Relaxed crystal structures

Ca3NpSi4 (Pmm2), relaxed in r2SCAN:
{"group": "Pmm2", "cell": {"a": 4.501, "b": 3.874, "c": 10.732}, "sites": [["Np", "1a", 0, 0, 0.1375], ["Ca", "1b", 0, 0.5, 0.8592], ["Ca", "1c", 0.5, 0, 0.6351], ["Ca", "1d", 0.5, 0.5, 0.3531], ["Si", "1a", 0, 0, 0.4268], ["Si", "1b", 0, 0.5, 0.5648], ["Si", "1c", 0.5, 0, 0.9303], ["Si", "1d", 0.5, 0.5, 0.0698]]}
